Relaxed surfaces of TiP (P63/mmc)

Miller indices refer to the conventional cell with roughly a = 3.5 Å, c = 11.7 Å. A slab's termination, or an adsorbate's site, needn't be the most stable one. Unless it was free, the lattice is the bulk crystal's, which may come from another functional.

A (10-10) slab (12 P and 12 Ti atoms), relaxed in r2SCAN:
24
Lattice="3.4981 0 0 0 11.6779 0 0 0 24.7981" pbc="T T F"
P 1.749 8.758 7.466
Ti 0 7.325 8.536
Ti 0 10.192 8.536
P 1.749 0.064 9.273
P 1.749 5.775 9.273
Ti 0 1.28 10.466
Ti 0 4.559 10.466
P 0 8.758 10.489
P 1.749 2.919 11.295
Ti 1.749 7.203 11.451
Ti 1.749 10.314 11.451
P 0 0 12.399
P 0 5.839 12.399
Ti 1.749 1.364 13.347
Ti 1.749 4.475 13.347
P 1.749 8.758 13.503
P 0 2.919 14.309
Ti 0 7.119 14.332
Ti 0 10.398 14.332
P 1.749 5.903 15.525
P 1.749 11.614 15.525
Ti 0 1.486 16.263
Ti 0 4.353 16.263
P 1.749 2.919 17.332

A (10-10) slab with H added as an adsorbate (1 H, 24 P and 24 Ti atoms), relaxed in r2SCAN with the first 32 atoms held:
49
Lattice="6.9962 0 0 0 11.6779 0 0 0 24.7981" pbc="T T F"
P 1.749 8.758 6.216
P 5.247 8.758 6.216
Ti 0 7.325 7.286
Ti 3.498 7.325 7.286
Ti 0 10.192 7.286
Ti 3.498 10.192 7.286
P 1.749 0.064 8.023
P 5.247 0.064 8.023
P 1.749 5.775 8.023
P 5.247 5.775 8.023
Ti 0 1.28 9.216
Ti 3.498 1.28 9.216
Ti 0 4.559 9.216
Ti 3.498 4.559 9.216
P 0 8.758 9.239
P 3.498 8.758 9.239
P 1.749 2.919 10.045
P 5.247 2.919 10.045
Ti 1.749 7.203 10.201
Ti 5.247 7.203 10.201
Ti 1.749 10.314 10.201
Ti 5.247 10.314 10.201
P 0 0 11.149
P 3.498 0 11.149
P 0 5.839 11.149
P 3.498 5.839 11.149
Ti 1.749 1.364 12.097
Ti 5.247 1.364 12.097
Ti 1.749 4.475 12.097
Ti 5.247 4.475 12.097
P 1.749 8.758 12.253
P 5.247 8.758 12.253
P 0 2.92 13.06
P 3.498 2.92 13.054
Ti 3.498 7.12 13.08
Ti 3.498 10.397 13.08
Ti 0 7.222 13.163
Ti 0 10.295 13.163
P 1.752 5.911 14.282
P 5.244 5.911 14.282
H 0 8.759 14.32
P 1.752 11.607 14.282
P 5.244 11.607 14.282
Ti 0 1.48 15.01
Ti 3.498 1.48 15.002
Ti 0 4.36 15.01
Ti 3.498 4.359 15.002
P 1.749 2.92 16.071
P 5.247 2.92 16.071

A (10-10) slab with H added as an adsorbate (1 H, 24 P and 24 Ti atoms), relaxed in r2SCAN with the first 32 atoms held:
49
Lattice="6.9962 0 0 0 11.6779 0 0 0 24.7981" pbc="T T F"
P 1.749 8.758 6.216
P 5.247 8.758 6.216
Ti 0 7.325 7.286
Ti 3.498 7.325 7.286
Ti 0 10.192 7.286
Ti 3.498 10.192 7.286
P 1.749 0.064 8.023
P 5.247 0.064 8.023
P 1.749 5.775 8.023
P 5.247 5.775 8.023
Ti 0 1.28 9.216
Ti 3.498 1.28 9.216
Ti 0 4.559 9.216
Ti 3.498 4.559 9.216
P 0 8.758 9.239
P 3.498 8.758 9.239
P 1.749 2.919 10.045
P 5.247 2.919 10.045
Ti 1.749 7.203 10.201
Ti 5.247 7.203 10.201
Ti 1.749 10.314 10.201
Ti 5.247 10.314 10.201
P 0 0 11.149
P 3.498 0 11.149
P 0 5.839 11.149
P 3.498 5.839 11.149
Ti 1.749 1.364 12.097
Ti 5.247 1.364 12.097
Ti 1.749 4.475 12.097
Ti 5.247 4.475 12.097
P 1.749 8.758 12.253
P 5.247 8.758 12.253
P 0.008 2.919 13.046
P 3.49 2.919 13.046
Ti 3.508 7.129 13.075
Ti 6.987 7.129 13.075
Ti 3.508 10.388 13.075
Ti 6.986 10.388 13.075
P 1.749 5.942 14.26
P 5.247 5.894 14.273
P 1.749 11.575 14.26
P 5.247 11.623 14.273
Ti 0.06 1.462 14.969
Ti 3.438 1.462 14.969
Ti 0.06 4.377 14.969
Ti 3.438 4.377 14.969
P 1.749 2.919 16.085
P 5.247 2.919 16.079
H 5.247 2.919 17.495

A (10-10) slab with CO added as an adsorbate (1 C, 1 O, 24 P and 24 Ti atoms), relaxed in r2SCAN with the first 32 atoms held:
50
Lattice="6.9962 0 0 0 11.6779 0 0 0 24.7981" pbc="T T F"
P 1.749 8.758 6.216
P 5.247 8.758 6.216
Ti 0 7.325 7.286
Ti 3.498 7.325 7.286
Ti 0 10.192 7.286
Ti 3.498 10.192 7.286
P 1.749 0.064 8.023
P 5.247 0.064 8.023
P 1.749 5.775 8.023
P 5.247 5.775 8.023
Ti 0 1.28 9.216
Ti 3.498 1.28 9.216
Ti 0 4.559 9.216
Ti 3.498 4.559 9.216
P 0 8.758 9.239
P 3.498 8.758 9.239
P 1.749 2.919 10.045
P 5.247 2.919 10.045
Ti 1.749 7.203 10.201
Ti 5.247 7.203 10.201
Ti 1.749 10.314 10.201
Ti 5.247 10.314 10.201
P 0 0 11.149
P 3.498 0 11.149
P 0 5.839 11.149
P 3.498 5.839 11.149
Ti 1.749 1.364 12.097
Ti 5.247 1.364 12.097
Ti 1.749 4.475 12.097
Ti 5.247 4.475 12.097
P 1.749 8.758 12.253
P 5.247 8.758 12.253
P 0 2.915 13.057
P 3.498 2.913 13.058
Ti 3.498 7.11 13.076
Ti 0 10.372 13.097
Ti 3.498 10.393 13.073
Ti 0 7.174 13.171
P 1.758 5.879 14.279
P 5.238 5.879 14.279
P 1.752 11.608 14.271
P 5.244 11.608 14.271
Ti 0 1.469 15.009
Ti 3.498 1.471 15.011
Ti 0 4.318 15.022
Ti 3.498 4.346 15.012
C 6.992 8.213 14.997
O 6.989 8.685 16.042
P 1.753 2.903 16.08
P 5.244 2.903 16.08

A (10-10) slab with CO added as an adsorbate (1 C, 1 O, 24 P and 24 Ti atoms), relaxed in r2SCAN with the first 32 atoms held:
50
Lattice="6.9962 0 0 0 11.6779 0 0 0 24.7981" pbc="T T F"
P 1.749 8.758 6.216
P 5.247 8.758 6.216
Ti 0 7.325 7.286
Ti 3.498 7.325 7.286
Ti 0 10.192 7.286
Ti 3.498 10.192 7.286
P 1.749 0.064 8.023
P 5.247 0.064 8.023
P 1.749 5.775 8.023
P 5.247 5.775 8.023
Ti 0 1.28 9.216
Ti 3.498 1.28 9.216
Ti 0 4.559 9.216
Ti 3.498 4.559 9.216
P 0 8.758 9.239
P 3.498 8.758 9.239
P 1.749 2.919 10.045
P 5.247 2.919 10.045
Ti 1.749 7.203 10.201
Ti 5.247 7.203 10.201
Ti 1.749 10.314 10.201
Ti 5.247 10.314 10.201
P 0 0 11.149
P 3.498 0 11.149
P 0 5.839 11.149
P 3.498 5.839 11.149
Ti 1.749 1.364 12.097
Ti 5.247 1.364 12.097
Ti 1.749 4.475 12.097
Ti 5.247 4.475 12.097
P 1.749 8.758 12.253
P 5.247 8.758 12.253
P 0 2.919 13.059
P 3.498 2.919 13.054
Ti 3.498 7.12 13.076
Ti 0 7.179 13.145
Ti 0 10.338 13.145
Ti 3.498 10.397 13.076
P 1.753 5.911 14.286
P 5.244 5.911 14.286
P 1.753 11.605 14.286
P 5.244 11.605 14.286
C 0 8.758 14.903
Ti 0 1.485 15.012
Ti 3.498 1.478 15.002
Ti 0 4.354 15.012
Ti 3.498 4.36 15.002
P 1.75 2.919 16.067
P 5.246 2.919 16.067
O 0 8.758 16.057

A (10-10) slab (24 P and 24 Ti atoms), relaxed in HSE06+D4 with the first 32 atoms held:
48
Lattice="6.9962 0 0 0 11.6779 0 0 0 24.7981" pbc="T T F"
P 1.749 8.758 6.216
P 5.247 8.758 6.216
Ti 0 7.325 7.286
Ti 3.498 7.325 7.286
Ti 0 10.192 7.286
Ti 3.498 10.192 7.286
P 1.749 0.064 8.023
P 5.247 0.064 8.023
P 1.749 5.775 8.023
P 5.247 5.775 8.023
Ti 0 1.28 9.216
Ti 3.498 1.28 9.216
Ti 0 4.559 9.216
Ti 3.498 4.559 9.216
P 0 8.758 9.239
P 3.498 8.758 9.239
P 1.749 2.919 10.045
P 5.247 2.919 10.045
Ti 1.749 7.203 10.201
Ti 5.247 7.203 10.201
Ti 1.749 10.314 10.201
Ti 5.247 10.314 10.201
P 0 0 11.149
P 3.498 0 11.149
P 0 5.839 11.149
P 3.498 5.839 11.149
Ti 1.749 1.364 12.097
Ti 5.247 1.364 12.097
Ti 1.749 4.475 12.097
Ti 5.247 4.475 12.097
P 1.749 8.758 12.253
P 5.247 8.758 12.253
P 0 2.919 12.994
P 3.498 2.919 12.994
Ti 0 7.115 13.044
Ti 3.498 7.115 13.044
Ti 0 10.402 13.044
Ti 3.498 10.402 13.044
P 1.749 5.891 14.222
P 5.247 5.891 14.222
P 1.749 11.626 14.222
P 5.247 11.626 14.222
Ti 0 1.497 14.932
Ti 3.498 1.497 14.932
Ti 0 4.342 14.932
Ti 3.498 4.342 14.932
P 1.749 2.919 15.98
P 5.247 2.919 15.98

A (10-10) slab with H added as an adsorbate (1 H, 24 P and 24 Ti atoms), relaxed in HSE06+D4 with the first 32 atoms held:
49
Lattice="6.9962 0 0 0 11.6779 0 0 0 24.7981" pbc="T T F"
P 1.749 8.758 6.216
P 5.247 8.758 6.216
Ti 0 7.325 7.286
Ti 3.498 7.325 7.286
Ti 0 10.192 7.286
Ti 3.498 10.192 7.286
P 1.749 0.064 8.023
P 5.247 0.064 8.023
P 1.749 5.775 8.023
P 5.247 5.775 8.023
Ti 0 1.28 9.216
Ti 3.498 1.28 9.216
Ti 0 4.559 9.216
Ti 3.498 4.559 9.216
P 0 8.758 9.239
P 3.498 8.758 9.239
P 1.749 2.919 10.045
P 5.247 2.919 10.045
Ti 1.749 7.203 10.201
Ti 5.247 7.203 10.201
Ti 1.749 10.314 10.201
Ti 5.247 10.314 10.201
P 0 0 11.149
P 3.498 0 11.149
P 0 5.839 11.149
P 3.498 5.839 11.149
Ti 1.749 1.364 12.097
Ti 5.247 1.364 12.097
Ti 1.749 4.475 12.097
Ti 5.247 4.475 12.097
P 1.749 8.758 12.253
P 5.247 8.758 12.253
P 0 2.92 13
P 3.498 2.92 12.993
Ti 3.498 7.12 13.047
Ti 3.498 10.397 13.047
Ti 0 7.215 13.116
Ti 0 10.302 13.116
P 1.752 5.904 14.229
P 5.244 5.904 14.229
P 1.752 11.614 14.229
P 5.244 11.614 14.229
H 0 8.759 14.27
Ti 0 1.484 14.929
Ti 3.498 1.488 14.922
Ti 0 4.356 14.929
Ti 3.498 4.351 14.922
P 1.747 2.92 15.962
P 5.249 2.92 15.962

A (10-10) slab with CO added as an adsorbate (1 C, 1 O, 24 P and 24 Ti atoms), relaxed in HSE06+D4 with the first 32 atoms held:
50
Lattice="6.9962 0 0 0 11.6779 0 0 0 24.7981" pbc="T T F"
P 1.749 8.758 6.216
P 5.247 8.758 6.216
Ti 0 7.325 7.286
Ti 3.498 7.325 7.286
Ti 0 10.192 7.286
Ti 3.498 10.192 7.286
P 1.749 0.064 8.023
P 5.247 0.064 8.023
P 1.749 5.775 8.023
P 5.247 5.775 8.023
Ti 0 1.28 9.216
Ti 3.498 1.28 9.216
Ti 0 4.559 9.216
Ti 3.498 4.559 9.216
P 0 8.758 9.239
P 3.498 8.758 9.239
P 1.749 2.919 10.045
P 5.247 2.919 10.045
Ti 1.749 7.203 10.201
Ti 5.247 7.203 10.201
Ti 1.749 10.314 10.201
Ti 5.247 10.314 10.201
P 0 0 11.149
P 3.498 0 11.149
P 0 5.839 11.149
P 3.498 5.839 11.149
Ti 1.749 1.364 12.097
Ti 5.247 1.364 12.097
Ti 1.749 4.475 12.097
Ti 5.247 4.475 12.097
P 1.749 8.758 12.253
P 5.247 8.758 12.253
P 0 2.915 12.994
P 3.498 2.914 12.997
Ti 3.498 7.109 13.034
Ti 0 10.388 13.05
Ti 3.498 10.395 13.036
Ti 0 7.153 13.113
P 1.757 5.874 14.226
P 5.239 5.873 14.225
P 1.751 11.615 14.221
P 5.245 11.615 14.221
Ti 0 1.479 14.929
Ti 3.498 1.477 14.933
Ti 0 4.309 14.941
Ti 3.498 4.345 14.927
C 6.994 8.129 14.965
P 1.754 2.905 15.971
P 5.242 2.905 15.971
O 6.993 8.617 15.992
